Relaxed structures from a DFT study of these cases:
- bis(cyclopentadienyl)dihydridomolybdenum adsorbed on a full inhibitor layer of (dimethylamino)trimethylsilane (bound by SiMe3(NMe2) + H* → SiC3H9* + C2H7N; 2.7 per nm²) on amorphous Al2O3 with 7.2 OH per nm²
- the reaction O-[C3H9Si]* + MoCp2H2 → O-MoH(C5H5)2* + [C3H9Si]H (MoCp2H2 = bis(cyclopentadienyl)dihydridomolybdenum) at a full inhibitor layer of (dimethylamino)trimethylsilane (bound by SiMe3(NMe2) + H* → SiC3H9* + C2H7N; 2.7 per nm²) on amorphous Al2O3 with 7.2 OH per nm²
- the reaction O-H* + MoCp2H2 → O-MoH2(C5H5)* + CpH (MoCp2H2 = bis(cyclopentadienyl)dihydridomolybdenum) at a full inhibitor layer of (dimethylamino)trimethylsilane (bound by SiMe3(NMe2) + H* → SiC3H9* + C2H7N; 2.7 per nm²) on amorphous Al2O3 with 7.2 OH per nm²
- bis(cyclopentadienyl)dihydridomolybdenum adsorbed on a full inhibitor layer of (dimethylamino)trimethylsilane (bound by SiMe3(NMe2) + H* → SiC3H9* + C2H7N; 2.7 per nm²), less one molecule per cell, on amorphous Al2O3 with 7.2 OH per nm²
- the reaction O-H* + MoCp2H2 → O-MoH2(C5H5)* + CpH (MoCp2H2 = bis(cyclopentadienyl)dihydridomolybdenum) at a full inhibitor layer of (dimethylamino)trimethylsilane (bound by SiMe3(NMe2) + H* → SiC3H9* + C2H7N; 2.7 per nm²), less one molecule per cell, on amorphous Al2O3 with 7.2 OH per nm²
- the reaction O-[C3H9Si]* + MoCp2H2 → O-MoH(C5H5)2* + [C3H9Si]H (MoCp2H2 = bis(cyclopentadienyl)dihydridomolybdenum) at a full inhibitor layer of (dimethylamino)trimethylsilane (bound by SiMe3(NMe2) + H* → SiC3H9* + C2H7N; 2.7 per nm²), less one molecule per cell, on amorphous Al2O3 with 7.2 OH per nm²

They can include metastable forms and reference structures, such as a clean host or a free molecule. Learned potentials proposed many of the starting structures, and made any amorphous part.

A slab (Al36C16H42MoO61Si2), relaxed in r2SCAN+rVV10 with the first 52 atoms held:
158
Lattice="10.3634 0 0 -0.0736 10.699 0 0 0 30" pbc="T T F"
H 0.559 4.656 6
H 9.607 0.713 6.199
H 5.632 10.403 6.731
O 0.467 5.129 6.829
O 9.748 10.666 6.761
H 9.216 6.821 7.071
O 5.081 10.394 7.52
H 5.85 3.325 7.611
H 1.074 0.032 7.696
O 8.667 6.339 7.703
O 9.895 2.857 7.856
O 7.309 9.059 7.923
O 7.394 1.112 8.008
O 5.21 2.731 8.013
O 2.407 3.369 8.13
Al 9.449 4.684 8.081
Al 1.776 5.05 8.104
O 2.843 6.349 8.106
Al 8.641 10.293 8.097
O 1.708 0.529 8.281
Al 1.059 2.227 8.485
Al 5.694 1.061 8.626
O 7.882 4.029 8.639
O 9.609 8.793 8.656
Al 8.473 2.212 8.85
Al 5.698 9.097 8.78
Al 8.071 7.672 8.858
O 3.776 9.044 9.201
Al 3.864 3.176 9.336
O 0.419 4.942 9.326
O 9.387 0.712 9.424
Al 3.141 7.388 9.432
O 4.031 1.361 9.509
O 6.329 7.542 9.528
Al 2.936 10.63 9.5
O 5.972 10.427 9.972
Al 6.879 4.149 10.114
O 0.801 2.328 10.245
O 5.134 4.168 10.174
Al 10.305 8.272 10.16
O 1.593 7.613 10.329
O 9.011 7.104 10.36
O 7.605 2.534 10.503
O 2.728 4.054 10.619
Al 0.226 0.58 10.739
O 4.096 6.629 10.674
Al 0.954 4.024 10.781
O 1.936 10.629 10.955
O 7.274 5.504 11.122
Al 5.875 6.843 11.183
O 9.971 9.604 11.252
Al 4.009 4.947 11.604
Al 5.877 10.122 11.637
Al 8.895 5.918 11.699
O 10.072 4.546 11.961
Al 8.007 1.816 12.091
Al 2.003 7.282 12.087
O 9.73 1.314 12.209
O 6.369 8.452 12.185
O 4.378 10.549 12.49
O 6.872 0.555 12.575
O 2.477 5.65 12.575
O 5.237 5.971 12.619
O 0.291 7.441 12.681
Al 2.547 10.39 12.69
O 4.491 3.598 12.798
Al 10.101 9.144 12.9
O 2.742 8.539 13.077
O 7.606 3.116 13.18
O 2.293 1.441 13.307
O 8.634 5.924 13.502
O 0.891 10.237 13.532
Al 0.376 1.22 13.726
Al 3.5 2.554 13.784
Al 6.009 3.34 13.802
Al 9.71 4.345 13.84
Al 7.076 8.515 13.858
Al 5.357 0.226 14.029
O 8.826 8.619 13.957
Al 2.264 5.42 14.317
Al 5.14 6.166 14.324
O 0.209 2.878 14.396
Al 9.97 7.053 14.443
O 5.049 1.907 14.483
O 0.559 5.521 14.561
O 2.594 3.726 14.809
O 6.509 7.15 14.785
O 6.622 9.987 14.769
H 1.643 3.354 14.873
O 6.029 4.725 14.923
O 3.504 6.592 14.857
O 3.906 9.958 14.901
O 9.431 0.816 14.956
Al 2.857 8.359 14.981
Al 7.644 5.629 15.072
O 1.006 8.04 15.213
O 8.643 4.162 15.359
Al 8.025 10.645 15.681
Al 9.223 2.494 15.764
O 8.841 6.78 15.907
H 3.935 10.137 15.866
O 7.573 1.603 16.235
H 8.499 7.629 16.245
H 0.885 8.188 16.161
H 4.144 1.515 16.703
O 2.98 8.608 16.774
H 6.97 1.875 16.93
O 8.363 9.444 16.871
O 10.039 2.475 17.295
H 9.852 5.534 17.347
H 3.045 6.441 17.356
C 4.114 0.778 17.496
H 6.045 10.63 17.459
H 2.033 0.258 17.674
H 4.939 7.409 17.689
C 5.053 10.676 17.882
H 1.073 5.215 18.026
H 7.421 3.99 18.101
H 0.39 7.767 18.125
H 0.768 9.506 18.145
C 0.002 5.153 18.228
C 2.897 0.475 18.313
Mo 3.448 7.739 18.366
Si 8.706 9.128 18.444
H 8.039 6.747 18.457
Si 9.79 3.429 18.587
C 0.157 8.726 18.598
H 6.653 7.804 18.726
H 3.109 4.715 18.777
H 2.593 1.339 18.918
C 7.947 3.573 18.968
C 7.707 7.651 18.971
C 4.636 9.821 18.982
H 8.925 0.778 19.081
H 10.125 5.819 19.059
H 7.473 2.624 19.229
H 5.582 5.657 19.17
C 3.276 10.057 19.231
C 3.368 5.588 19.352
H 7.342 0.152 19.547
C 8.332 10.614 19.5
C 4.674 6.079 19.568
H 0.455 8.651 19.647
H 5.36 9.462 19.692
H 7.78 4.26 19.803
H 1.421 2.99 19.988
H 1.396 6.339 20.05
C 2.465 6.443 20.031
H 7.797 7.468 20.046
C 0.35 2.798 20.092
H 2.808 9.965 20.198
H 0.218 1.73 20.271
C 4.585 7.222 20.4
H 8.689 10.474 20.524
C 3.217 7.45 20.687
H 5.421 7.788 20.77
H 0.016 3.329 20.988
H 2.817 8.216 21.329

A slab (Al36C11H36MoO61Si2), relaxed in r2SCAN+rVV10 with the first 52 atoms held:
147
Lattice="10.3634 0 0 -0.0736 10.699 0 0 0 30" pbc="T T F"
H 0.559 4.656 6
H 9.607 0.713 6.199
H 5.632 10.403 6.731
O 0.467 5.129 6.829
O 9.748 10.666 6.761
H 9.216 6.821 7.071
O 5.081 10.394 7.52
H 5.85 3.325 7.611
H 1.074 0.032 7.696
O 8.667 6.339 7.703
O 9.895 2.857 7.856
O 7.309 9.059 7.923
O 7.394 1.112 8.008
O 5.21 2.731 8.013
O 2.407 3.369 8.13
Al 9.449 4.684 8.081
Al 1.776 5.05 8.104
O 2.843 6.349 8.106
Al 8.641 10.293 8.097
O 1.708 0.529 8.281
Al 1.059 2.227 8.485
Al 5.694 1.061 8.626
O 7.882 4.029 8.639
O 9.609 8.793 8.656
Al 8.473 2.212 8.85
Al 5.698 9.097 8.78
Al 8.071 7.672 8.858
O 3.776 9.044 9.201
Al 3.864 3.176 9.336
O 0.419 4.942 9.326
O 9.387 0.712 9.424
Al 3.141 7.388 9.432
O 4.031 1.361 9.509
O 6.329 7.542 9.528
Al 2.936 10.63 9.5
O 5.972 10.427 9.972
Al 6.879 4.149 10.114
O 0.801 2.328 10.245
O 5.134 4.168 10.174
Al 10.305 8.272 10.16
O 1.593 7.613 10.329
O 9.011 7.104 10.36
O 7.605 2.534 10.503
O 2.728 4.054 10.619
Al 0.226 0.58 10.739
O 4.096 6.629 10.674
Al 0.954 4.024 10.781
O 1.936 10.629 10.955
O 7.274 5.504 11.122
Al 5.875 6.843 11.183
O 9.971 9.604 11.252
Al 4.009 4.947 11.604
Al 5.876 10.122 11.643
Al 8.891 5.924 11.703
O 10.067 4.553 11.954
Al 8.007 1.816 12.093
Al 1.998 7.277 12.08
O 9.729 1.313 12.203
O 6.371 8.456 12.194
O 4.38 10.541 12.519
O 6.87 0.556 12.582
O 2.473 5.647 12.56
O 5.236 5.972 12.618
O 0.294 7.448 12.678
Al 2.543 10.402 12.681
O 4.495 3.597 12.81
Al 10.101 9.147 12.901
O 2.751 8.538 13.066
O 7.606 3.116 13.178
O 2.305 1.439 13.306
O 8.634 5.936 13.508
O 0.893 10.243 13.525
Al 0.377 1.23 13.718
Al 3.51 2.549 13.802
Al 6.015 3.338 13.814
Al 9.708 4.355 13.831
Al 7.082 8.519 13.872
Al 5.372 0.227 14.048
O 8.832 8.62 13.962
Al 2.264 5.394 14.297
Al 5.154 6.152 14.327
O 0.225 2.895 14.364
Al 9.967 7.059 14.448
O 5.057 1.904 14.504
O 0.564 5.533 14.541
H 1.624 3.342 14.846
O 2.585 3.714 14.806
O 3.504 6.556 14.844
O 6.516 7.149 14.788
O 6.638 9.994 14.793
O 9.428 0.849 14.94
O 6.045 4.723 14.929
Al 2.866 8.324 14.924
O 3.926 9.938 14.953
Al 7.656 5.637 15.099
O 1.016 8.058 15.198
O 8.654 4.167 15.35
Al 8.047 10.661 15.696
Al 9.247 2.518 15.771
O 8.873 6.766 15.937
H 4.012 10.031 15.917
H 0.864 8.255 16.131
O 7.617 1.611 16.291
H 8.559 7.603 16.331
O 3.055 8.388 16.726
O 8.508 9.484 16.864
H 7.039 1.858 17.015
H 0.516 5.593 17.105
O 10.156 2.556 17.236
H 2.023 4.78 17.571
H 5.104 6.982 17.671
C 1.029 5.076 17.92
H 0.686 0.218 18.035
H 1.051 9.2 18.125
H 5.129 9.231 18.089
H 8.187 4.751 18.303
Mo 3.935 8.043 18.273
Si 8.964 9.543 18.445
Si 0.016 3.595 18.465
C 0.413 9.977 18.556
H 1.163 5.785 18.742
H 9.349 7.118 18.73
H 7.644 7.526 18.915
H 8.354 1.143 18.989
H 6.97 0.037 19.127
C 8.72 4.211 19.092
C 8.659 7.85 19.156
C 8.039 0.154 19.329
H 8.087 3.386 19.428
H 1.856 2.298 19.51
H 0.726 10.104 19.597
H 3.447 5.524 19.761
C 0.911 2.724 19.857
H 8.835 4.898 19.933
H 6.001 6.308 19.9
C 3.786 6.532 19.937
C 5.144 6.944 20.054
H 1.883 7.703 20.233
C 2.961 7.686 20.178
H 8.777 7.828 20.243
H 0.312 1.907 20.267
C 5.18 8.318 20.316
H 8.185 0.118 20.412
C 3.841 8.81 20.372
H 6.07 8.919 20.395
H 3.548 9.824 20.596
H 1.135 3.415 20.675

A slab (Al36C16H42MoO61Si2), relaxed in r2SCAN+rVV10 with the first 52 atoms held:
158
Lattice="10.3634 0 0 -0.0736 10.699 0 0 0 30" pbc="T T F"
H 0.559 4.656 6
H 9.607 0.713 6.199
H 5.632 10.403 6.731
O 0.467 5.129 6.829
O 9.748 10.666 6.761
H 9.216 6.821 7.071
O 5.081 10.394 7.52
H 5.85 3.325 7.611
H 1.074 0.032 7.696
O 8.667 6.339 7.703
O 9.895 2.857 7.856
O 7.309 9.059 7.923
O 7.394 1.112 8.008
O 5.21 2.731 8.013
O 2.407 3.369 8.13
Al 9.449 4.684 8.081
Al 1.776 5.05 8.104
O 2.843 6.349 8.106
Al 8.641 10.293 8.097
O 1.708 0.529 8.281
Al 1.059 2.227 8.485
Al 5.694 1.061 8.626
O 7.882 4.029 8.639
O 9.609 8.793 8.656
Al 8.473 2.212 8.85
Al 5.698 9.097 8.78
Al 8.071 7.672 8.858
O 3.776 9.044 9.201
Al 3.864 3.176 9.336
O 0.419 4.942 9.326
O 9.387 0.712 9.424
Al 3.141 7.388 9.432
O 4.031 1.361 9.509
O 6.329 7.542 9.528
Al 2.936 10.63 9.5
O 5.972 10.427 9.972
Al 6.879 4.149 10.114
O 0.801 2.328 10.245
O 5.134 4.168 10.174
Al 10.305 8.272 10.16
O 1.593 7.613 10.329
O 9.011 7.104 10.36
O 7.605 2.534 10.503
O 2.728 4.054 10.619
Al 0.226 0.58 10.739
O 4.096 6.629 10.674
Al 0.954 4.024 10.781
O 1.936 10.629 10.955
O 7.274 5.504 11.122
Al 5.875 6.843 11.183
O 9.971 9.604 11.252
Al 4.009 4.947 11.604
Al 5.878 10.122 11.637
Al 8.896 5.92 11.708
O 10.065 4.538 11.959
Al 8.008 1.822 12.092
Al 1.991 7.283 12.073
O 9.722 1.296 12.231
O 6.374 8.461 12.194
O 2.475 5.66 12.549
O 4.378 10.549 12.486
O 6.858 0.571 12.575
O 5.232 5.974 12.617
O 0.279 7.429 12.668
Al 2.545 10.401 12.688
O 4.509 3.593 12.786
Al 10.097 9.131 12.902
O 2.747 8.534 13.062
O 7.621 3.136 13.168
O 2.306 1.423 13.319
O 8.626 5.916 13.516
O 0.886 10.226 13.537
Al 0.349 1.196 13.767
Al 3.515 2.548 13.773
Al 6.023 3.352 13.798
Al 9.678 4.31 13.844
Al 7.079 8.533 13.874
Al 5.37 0.252 14.014
O 8.83 8.612 13.976
Al 2.249 5.402 14.273
Al 5.146 6.158 14.319
O 0.228 2.867 14.394
O 5.072 1.924 14.493
O 0.551 5.508 14.543
Al 9.958 7.03 14.451
H 1.577 3.331 14.745
O 2.557 3.718 14.718
O 6.51 7.154 14.776
O 6.626 10.023 14.777
O 6.034 4.728 14.929
O 3.494 6.552 14.872
Al 2.855 8.35 14.923
O 3.898 10.003 14.885
O 9.456 0.805 15.067
Al 7.657 5.616 15.103
O 0.995 8.036 15.182
O 8.638 4.133 15.368
Al 8.007 10.656 15.769
Al 9.325 2.538 15.924
O 8.866 6.751 15.945
H 3.907 10.115 15.85
H 2.463 1.296 16.115
H 0.818 8.415 16.052
H 8.541 7.598 16.305
O 7.672 1.598 16.425
O 3.075 8.611 16.669
H 6.948 1.902 16.974
H 2.452 3.832 17.024
H 5.335 7.595 16.978
O 8.101 9.358 16.953
C 2.677 1.62 17.122
O 10.248 2.77 17.341
H 2.875 7.897 17.276
H 0.587 0.505 17.486
C 2.728 2.963 17.593
H 6.617 6.532 17.629
H 5.477 0.01 17.716
C 6.022 7.434 17.806
H 1.809 6.166 18.118
C 2.972 0.74 18.226
Si 7.084 8.923 18.188
H 3.024 10.371 18.152
Mo 0.989 1.658 18.625
H 1.086 7.709 18.587
C 5.97 10.366 18.586
H 8.943 10.597 18.575
H 9.75 4.452 18.733
H 5.422 7.236 18.701
H 8.974 6.028 18.831
H 6.604 0.514 18.989
C 3.01 2.95 18.957
C 1.632 6.839 18.964
C 9.546 0.47 19.31
H 8.462 2.404 19.306
H 5.233 10.077 19.34
C 3.169 1.582 19.356
C 9.463 5.254 19.425
H 2.595 7.183 19.352
H 9.102 8.254 19.457
H 3.056 3.811 19.604
C 9.23 1.78 19.735
C 8.062 8.456 19.715
C 0.364 0.034 20.005
H 0.721 9.744 19.979
H 8.73 4.865 20.137
H 7.659 7.552 20.176
H 3.445 1.251 20.343
Si 0.616 5.944 20.262
H 8.067 9.249 20.464
C 10.203 2.214 20.641
C 0.771 1.134 20.82
H 1.451 4.831 20.8
H 10.253 3.177 21.12
H 1.591 1.14 21.516
H 10.097 7.961 21.476
C 0.276 7.052 21.735
H 1.217 7.342 22.209
H 10.049 6.518 22.483

A slab (Al36C13H32MoO61Si), relaxed in r2SCAN+rVV10 with the first 52 atoms held:
144
Lattice="10.3634 0 0 -0.0736 10.699 0 0 0 30" pbc="T T F"
H 0.559 4.656 6
H 9.607 0.713 6.199
H 5.632 10.403 6.731
O 0.467 5.129 6.829
O 9.748 10.666 6.761
H 9.216 6.821 7.071
O 5.081 10.394 7.52
H 5.85 3.325 7.611
H 1.074 0.032 7.696
O 8.667 6.339 7.703
O 9.895 2.857 7.856
O 7.309 9.059 7.923
O 7.394 1.112 8.008
O 5.21 2.731 8.013
O 2.407 3.369 8.13
Al 9.449 4.684 8.081
Al 1.776 5.05 8.104
O 2.843 6.349 8.106
Al 8.641 10.293 8.097
O 1.708 0.529 8.281
Al 1.059 2.227 8.485
Al 5.694 1.061 8.626
O 7.882 4.029 8.639
O 9.609 8.793 8.656
Al 8.473 2.212 8.85
Al 5.698 9.097 8.78
Al 8.071 7.672 8.858
O 3.776 9.044 9.201
Al 3.864 3.176 9.336
O 0.419 4.942 9.326
O 9.387 0.712 9.424
Al 3.141 7.388 9.432
O 4.031 1.361 9.509
O 6.329 7.542 9.528
Al 2.936 10.63 9.5
O 5.972 10.427 9.972
Al 6.879 4.149 10.114
O 0.801 2.328 10.245
O 5.134 4.168 10.174
Al 10.305 8.272 10.16
O 1.593 7.613 10.329
O 9.011 7.104 10.36
O 7.605 2.534 10.503
O 2.728 4.054 10.619
Al 0.226 0.58 10.739
O 4.096 6.629 10.674
Al 0.954 4.024 10.781
O 1.936 10.629 10.955
O 7.274 5.504 11.122
Al 5.875 6.843 11.183
O 9.971 9.604 11.252
Al 4.009 4.947 11.604
Al 5.879 10.126 11.644
Al 8.894 5.917 11.705
O 10.066 4.537 11.963
Al 8.003 1.821 12.093
Al 1.989 7.285 12.076
O 9.726 1.321 12.204
O 6.365 8.45 12.187
O 2.472 5.655 12.544
O 4.372 10.535 12.5
O 6.869 0.564 12.577
O 5.233 5.977 12.621
O 0.279 7.44 12.673
Al 2.535 10.397 12.696
O 4.507 3.602 12.794
Al 10.086 9.143 12.905
O 2.74 8.528 13.078
O 7.614 3.123 13.187
O 2.279 1.448 13.278
O 8.622 5.917 13.513
O 0.877 10.239 13.54
Al 0.342 1.222 13.732
Al 3.496 2.553 13.752
Al 6.014 3.322 13.823
Al 9.685 4.313 13.848
Al 7.059 8.503 13.865
Al 5.313 0.225 14.05
O 8.81 8.605 13.959
Al 2.256 5.395 14.265
Al 5.14 6.142 14.324
O 0.217 2.869 14.432
Al 9.953 7.038 14.438
O 5.023 1.907 14.485
O 0.555 5.512 14.524
H 1.613 3.34 14.823
O 2.578 3.719 14.759
O 6.499 7.138 14.806
O 6.569 9.969 14.767
O 9.379 0.821 14.934
O 6.029 4.714 14.937
O 3.492 6.537 14.871
O 3.805 10.03 14.905
Al 2.848 8.335 14.95
Al 7.648 5.619 15.096
O 0.989 8.03 15.196
O 8.645 4.155 15.377
Al 7.971 10.669 15.67
H 2.181 1.415 15.82
Al 9.188 2.486 15.852
O 8.866 6.752 15.94
H 3.752 10.206 15.861
H 0.837 8.286 16.115
O 7.461 1.607 16.203
H 8.552 7.61 16.285
H 1.091 5.19 16.624
O 3.092 8.542 16.696
C 2.221 1.323 16.891
O 8.338 9.472 16.865
H 7.13 1.778 17.088
H 2.977 7.799 17.288
H 0.458 10.64 17.323
O 9.761 2.341 17.451
H 3.982 2.578 17.485
C 1.409 0.461 17.678
C 1.149 4.901 17.659
H 5.634 8.297 17.735
C 3.178 1.925 17.783
H 6.785 6.986 18.036
H 3.334 4.693 18.139
H 9.364 4.848 18.176
Mo 1.164 2.709 18.37
C 6.445 7.965 18.39
Si 7.856 9.194 18.413
C 2.309 4.622 18.465
C 0.023 4.793 18.512
H 6.424 0.436 18.768
H 9.695 7.586 18.82
C 1.837 0.514 19.012
H 8.134 0.884 19.028
C 2.928 1.425 19.099
C 7.38 0.105 19.19
C 9.303 8.467 19.338
H 6.03 7.82 19.392
H 10.116 9.191 19.425
H 0.314 2.138 19.695
C 1.868 4.333 19.796
C 0.443 4.454 19.807
H 1.328 10.683 19.843
H 3.484 1.658 19.992
H 9.024 8.157 20.348
H 7.153 10.695 20.267
H 2.489 4.131 20.652
H 10.168 4.288 20.659
